Relaxed structures: I41/amd TiO2(112) on Pm-3m TlBr(110)

3 cells of TiO2(112) on 4 of TlBr(110), with [3-1-1] along [001]; the film is strained by +3.6% and −2.7% in the plane and −0.5% along its normal. The learned potential PET-MAD placed the film on the substrate, for up to three pairs of terminations. DFT then relaxed up to 6 Å on each side of the interface, with the rest of the substrate held and the rest of the film rigid, and the same atoms of each slab alone.

The interface (28 Br, 96 O, 48 Ti and 28 Tl atoms), relaxed in r2SCAN+rVV10:
200
Lattice="-7.9045 0 0 -3.9523 -11.1787 0 0 0 51.2" pbc="T T F"
Br -9.898 -8.376 6.833
Br -5.946 -8.376 6.833
Tl -7.921 -5.595 6.827
Tl -3.969 -5.595 6.827
Br -5.946 -2.787 6.833
Br -1.994 -2.787 6.833
Tl -3.969 -0.005 6.827
Tl -0.016 -0.005 6.827
Br -9.891 -11.174 9.57
Br -5.939 -11.174 9.57
Tl -7.91 -8.381 9.578
Tl -3.958 -8.381 9.578
Br -5.939 -5.585 9.57
Br -1.987 -5.585 9.57
Tl -7.91 -2.792 9.578
Tl -3.958 -2.792 9.578
Br -9.881 -8.384 12.45
Br -5.928 -8.384 12.45
Tl -7.904 -5.589 12.45
Tl -3.952 -5.589 12.45
Br -5.928 -2.795 12.45
Br -1.976 -2.795 12.45
Tl -3.952 0 12.45
Tl 0 0 12.45
Tl -7.904 -8.384 15.245
Tl -3.952 -8.384 15.245
Br -5.928 -5.589 15.245
Br -1.976 -5.589 15.245
Tl -7.904 -2.795 15.245
Tl -3.952 -2.795 15.245
Br -5.928 0 15.245
Br -1.976 0 15.245
Br -9.881 -8.384 18.039
Br -5.928 -8.384 18.039
Tl -7.904 -5.589 18.039
Tl -3.952 -5.589 18.039
Br -5.928 -2.795 18.039
Br -1.976 -2.795 18.039
Tl -3.952 0 18.039
Tl 0 0 18.039
Br -1.976 -5.572 20.724
Tl -3.873 -8.494 20.834
Tl -7.935 -8.371 20.778
Tl -7.898 -2.802 20.825
Br -5.918 -0.009 20.8
Br -5.94 -5.618 20.901
Tl -3.946 -2.799 20.898
Br -1.931 -0.012 21.027
Br -9.802 -8.296 23.377
Tl -3.92 -5.731 23.588
Tl -7.989 -11.141 23.686
Tl -7.843 -5.466 23.663
Br -2.049 -3.01 23.737
Br -5.863 -2.628 23.694
Tl -8.091 -0.541 24.059
Br -6.194 -7.765 25.25
O -8.297 -9.85 26.189
O -6.896 -4.764 26.181
O -2.906 -0.999 26.217
O -3.074 -8.572 26.346
O -4.006 -5.78 26.316
O -8.04 -2.032 26.331
Ti -5.76 -5.921 27.049
Ti -9.81 -9.599 27.243
Ti -1.808 -2.089 27.196
Ti -7.114 -10.677 27.323
Ti -3.099 -6.983 27.348
Ti -7.051 -3.259 27.293
O -9.434 -8.166 28.234
O -5.554 -4.464 28.213
O -8.538 -3.544 28.226
O -4.583 -7.191 28.289
O -1.636 -0.746 28.325
O -8.504 -10.941 28.389
O -11.023 -10.577 28.424
O -7.037 -6.755 28.445
O -3.098 -3.081 28.397
O -6.024 -9.497 28.456
O -2.062 -5.79 28.51
O -6.021 -2.063 28.471
Ti -4.769 -3.265 29.392
Ti -4.753 -10.652 29.463
Ti -5.892 -7.867 29.549
Ti -8.673 -6.919 29.455
Ti -1.942 -4.153 29.559
Ti -5.867 -0.48 29.611
O -4.514 -9.057 30.422
O -4.531 -1.636 30.447
O -7.515 -8.13 30.495
O -8.476 -5.332 30.451
O -3.569 -4.402 30.485
O -7.529 -0.665 30.512
O -9.969 -7.64 30.834
O -6.022 -3.923 30.827
O -9.066 -10.454 30.922
O -5.097 -6.721 30.898
O -1.135 -2.982 30.869
O -2.066 -0.163 30.853
Ti -3.753 -7.911 31.773
Ti -7.705 -4.184 31.773
Ti -3.753 -0.458 31.773
Ti -8.786 -8.78 31.862
Ti -4.834 -5.054 31.862
Ti -0.882 -1.328 31.862
O -7.471 -10.004 32.762
O -10.463 -9.049 32.814
O -3.519 -6.277 32.762
O -6.51 -5.322 32.814
O -7.471 -2.551 32.762
O -2.558 -1.596 32.814
O -5.005 -8.613 33.143
O -8.957 -4.886 33.143
O -5.005 -1.16 33.143
O -7.994 -7.654 33.199
O -4.042 -3.928 33.199
O -0.09 -0.201 33.199
Ti -6.679 -8.878 34.093
Ti -2.727 -5.152 34.093
Ti -6.679 -1.426 34.093
Ti -3.808 -9.748 34.183
Ti -7.76 -6.022 34.183
Ti -3.808 -2.296 34.183
O -10.397 -10.971 35.082
O -5.484 -10.016 35.135
O -6.445 -7.245 35.082
O -9.436 -6.29 35.135
O -2.493 -3.519 35.082
O -5.484 -2.563 35.135
O -7.931 -9.58 35.463
O -10.92 -8.621 35.519
O -3.979 -5.854 35.463
O -6.968 -4.895 35.519
O -7.931 -2.127 35.463
O -3.016 -1.169 35.519
Ti -9.605 -9.845 36.414
Ti -5.653 -6.119 36.414
Ti -1.701 -2.393 36.414
Ti -6.734 -10.715 36.503
Ti -2.782 -6.989 36.503
Ti -6.734 -3.263 36.503
O -9.371 -8.212 37.403
O -5.419 -4.486 37.403
O -1.467 -0.76 37.403
O -8.41 -10.983 37.455
O -4.458 -7.257 37.455
O -8.41 -3.531 37.455
O -10.858 -10.547 37.784
O -5.942 -9.588 37.84
O -6.905 -6.821 37.784
O -9.894 -5.862 37.84
O -2.953 -3.095 37.784
O -5.942 -2.136 37.84
Ti -4.627 -10.813 38.734
Ti -8.579 -7.087 38.734
Ti -4.627 -3.361 38.734
Ti -5.708 -7.957 38.824
Ti -1.756 -4.23 38.824
Ti -5.708 -0.504 38.824
O -4.372 -9.138 39.703
O -8.325 -5.412 39.703
O -4.372 -1.686 39.703
O -7.399 -8.217 39.766
O -3.446 -4.491 39.766
O -7.399 -0.764 39.766
O -8.903 -10.515 40.144
O -9.845 -7.735 40.088
O -4.95 -6.789 40.144
O -5.892 -4.009 40.088
O -8.903 -3.063 40.144
O -1.94 -0.283 40.088
Ti -3.569 -7.944 41.025
Ti -7.521 -4.218 41.025
Ti -3.569 -0.492 41.025
Ti -8.698 -8.94 41.134
Ti -4.746 -5.214 41.134
Ti -0.794 -1.488 41.134
O -7.36 -10.049 42.079
O -10.35 -9.087 42.132
O -3.408 -6.323 42.079
O -6.398 -5.36 42.132
O -7.36 -2.596 42.079
O -2.445 -1.634 42.132
O -4.88 -8.571 42.32
O -8.833 -4.845 42.32
O -4.88 -1.119 42.32
O -7.963 -7.702 42.376
O -4.011 -3.976 42.376
O -7.963 -0.25 42.376
Ti -6.354 -8.813 43.286
Ti -2.402 -5.087 43.286
Ti -6.354 -1.36 43.286
Ti -3.756 -10.002 43.389
Ti -7.708 -6.276 43.389
Ti -3.756 -2.55 43.389
O -10.446 -10.973 44.317
O -5.376 -9.925 44.331
O -6.494 -7.247 44.317
O -9.328 -6.199 44.331
O -2.542 -3.521 44.317
O -5.376 -2.473 44.331

The strained slab of I41/amd TiO2(112) alone (96 O and 48 Ti atoms), relaxed in r2SCAN+rVV10:
144
Lattice="-7.9045 0 0 -3.9523 -11.1787 0 0 0 32" pbc="T T F"
O -8.065 -9.647 6.971
O -10.871 -8.588 6.969
O -4.113 -5.921 6.97
O -6.919 -4.862 6.969
O -8.064 -2.194 6.97
O -2.966 -1.135 6.969
Ti -9.687 -9.583 7.904
Ti -5.734 -5.857 7.904
Ti -1.782 -2.131 7.904
Ti -7.071 -10.755 7.997
Ti -3.119 -7.029 7.996
Ti -7.072 -3.303 7.996
O -8.532 -11.013 8.979
O -9.436 -8.182 8.951
O -4.58 -7.287 8.98
O -5.484 -4.456 8.95
O -8.532 -3.561 8.979
O -1.531 -0.73 8.951
O -10.989 -10.511 9.148
O -7.037 -6.785 9.148
O -3.085 -3.058 9.148
O -6.051 -9.535 9.203
O -2.099 -5.808 9.203
O -6.051 -2.082 9.203
Ti -4.745 -10.649 10.159
Ti -8.697 -6.923 10.158
Ti -4.745 -3.197 10.158
Ti -5.9 -7.899 10.269
Ti -1.948 -4.173 10.268
Ti -5.9 -0.447 10.268
O -4.525 -9.068 11.15
O -7.528 -8.121 11.209
O -8.478 -5.342 11.15
O -3.576 -4.394 11.209
O -4.525 -1.616 11.15
O -7.528 -0.668 11.21
O -9.98 -7.635 11.533
O -6.028 -3.909 11.533
O -2.075 -0.182 11.533
O -9.053 -10.443 11.588
O -5.101 -6.716 11.588
O -1.148 -2.99 11.588
Ti -3.763 -7.905 12.473
Ti -7.715 -4.178 12.473
Ti -3.763 -0.452 12.473
Ti -8.796 -8.774 12.563
Ti -4.844 -5.048 12.563
Ti -0.891 -1.322 12.563
O -7.481 -9.998 13.462
O -10.472 -9.043 13.515
O -3.529 -6.271 13.462
O -6.52 -5.316 13.515
O -7.481 -2.545 13.462
O -2.568 -1.59 13.515
O -5.015 -8.607 13.843
O -8.967 -4.88 13.843
O -5.015 -1.154 13.843
O -8.004 -7.648 13.899
O -4.052 -3.921 13.899
O -0.1 -0.195 13.899
Ti -6.689 -8.872 14.794
Ti -2.737 -5.146 14.794
Ti -6.689 -1.42 14.794
Ti -3.818 -9.742 14.883
Ti -7.77 -6.016 14.883
Ti -3.818 -2.289 14.883
O -10.407 -10.965 15.783
O -5.494 -10.01 15.835
O -6.455 -7.239 15.783
O -9.446 -6.284 15.835
O -2.503 -3.513 15.783
O -5.494 -2.557 15.835
O -7.941 -9.574 16.164
O -10.93 -8.615 16.22
O -3.989 -5.848 16.164
O -6.978 -4.889 16.22
O -7.941 -2.122 16.164
O -3.026 -1.163 16.22
Ti -9.615 -9.839 17.114
Ti -5.663 -6.113 17.114
Ti -1.711 -2.387 17.114
Ti -6.744 -10.709 17.204
Ti -2.791 -6.983 17.204
Ti -6.744 -3.257 17.204
O -9.381 -8.206 18.103
O -5.429 -4.48 18.103
O -1.477 -0.754 18.103
O -8.42 -10.977 18.156
O -4.468 -7.251 18.156
O -8.42 -3.525 18.156
O -10.867 -10.541 18.484
O -5.952 -9.582 18.54
O -6.915 -6.815 18.484
O -9.904 -5.856 18.54
O -2.963 -3.089 18.484
O -5.952 -2.13 18.54
Ti -4.637 -10.807 19.435
Ti -8.589 -7.081 19.435
Ti -4.637 -3.354 19.435
Ti -5.718 -7.951 19.524
Ti -1.765 -4.224 19.524
Ti -5.718 -0.498 19.524
O -4.382 -9.132 20.404
O -8.334 -5.406 20.404
O -4.382 -1.68 20.404
O -7.409 -8.211 20.467
O -3.456 -4.485 20.467
O -7.409 -0.758 20.467
O -8.913 -10.509 20.845
O -9.854 -7.729 20.788
O -4.96 -6.783 20.845
O -5.902 -4.003 20.788
O -8.913 -3.057 20.845
O -1.95 -0.277 20.788
Ti -3.579 -7.939 21.726
Ti -7.531 -4.212 21.726
Ti -3.579 -0.486 21.726
Ti -8.708 -8.934 21.835
Ti -4.756 -5.208 21.835
Ti -0.804 -1.482 21.835
O -7.37 -10.043 22.779
O -10.36 -9.081 22.832
O -3.418 -6.317 22.779
O -6.408 -5.354 22.832
O -7.37 -2.591 22.779
O -2.455 -1.628 22.832
O -4.89 -8.565 23.02
O -8.842 -4.839 23.02
O -4.89 -1.113 23.02
O -7.973 -7.696 23.077
O -4.02 -3.97 23.077
O -7.973 -0.244 23.077
Ti -6.364 -8.807 23.986
Ti -2.412 -5.081 23.986
Ti -6.364 -1.354 23.986
Ti -3.766 -9.996 24.089
Ti -7.718 -6.27 24.089
Ti -3.766 -2.544 24.089
O -10.456 -10.967 25.018
O -5.386 -9.919 25.032
O -6.504 -7.241 25.018
O -9.338 -6.193 25.032
O -2.552 -3.515 25.018
O -5.386 -2.467 25.032
